Relaxed surfaces of Cl2Mg2O2Ga4S5 (P3m1)

Miller indices refer to the conventional cell with roughly a = 3.5 Å, c = 26.6 Å. A slab's termination, or an adsorbate's site, needn't be the most stable one. Unless it was free, the lattice is the bulk crystal's, which may come from another functional.

A (0001) slab (2 Cl, 4 Ga, 2 Mg, 2 O and 5 S atoms), relaxed in r2SCAN+rVV10 with the first 8 atoms held:
15
Lattice="3.5906 0 0 -1.7953 3.1095 0 0 0 37.3694" pbc="T T F"
S 0 0 12.307
S 0 2.073 15.509
Ga 0 0 16.523
O 0 0 18.268
Ga 0 0 20.018
S 1.795 1.037 21.026
S 0 0 24.228
Ga 1.795 1.037 25.269
Cl 1.795 1.037 7.157
Mg 0 0 8.522
O 0 2.073 9.497
Ga 0 2.073 11.279
S 1.795 1.037 27.439
Mg 0 0 28.829
Cl 0 2.073 30.219

A (0001) slab (4 Cl, 8 Ga, 4 Mg, 4 O and 10 S atoms), relaxed in r2SCAN+rVV10 with the first 16 atoms held:
30
Lattice="3.5906 0 0 -1.7953 3.1095 0 0 0 63.5225" pbc="T T F"
O 0 0 18.268
Ga 0 0 20.018
S 1.795 1.037 21.026
S 0 0 24.228
Ga 1.795 1.037 25.269
S 1.795 1.037 27.438
Mg 0 0 28.83
Cl 0 2.073 30.209
Cl 1.795 1.037 33.313
Mg 0 0 34.681
O 0 2.073 35.644
Ga 0 2.073 37.433
S 0 0 38.46
S 0 2.073 41.662
Ga 0 0 42.676
O 0 0 44.421
Cl 1.795 1.037 7.132
Mg 0 0 8.496
O 0 2.073 9.472
Ga 0 2.073 11.254
S 0 0 12.282
S 0 2.073 15.514
Ga 0 0 16.523
Ga 0 0 46.166
S 1.795 1.037 47.175
S 0 0 50.397
Ga 1.795 1.037 51.434
S 1.795 1.037 53.603
Mg 0 0 54.993
Cl 0 2.073 56.383
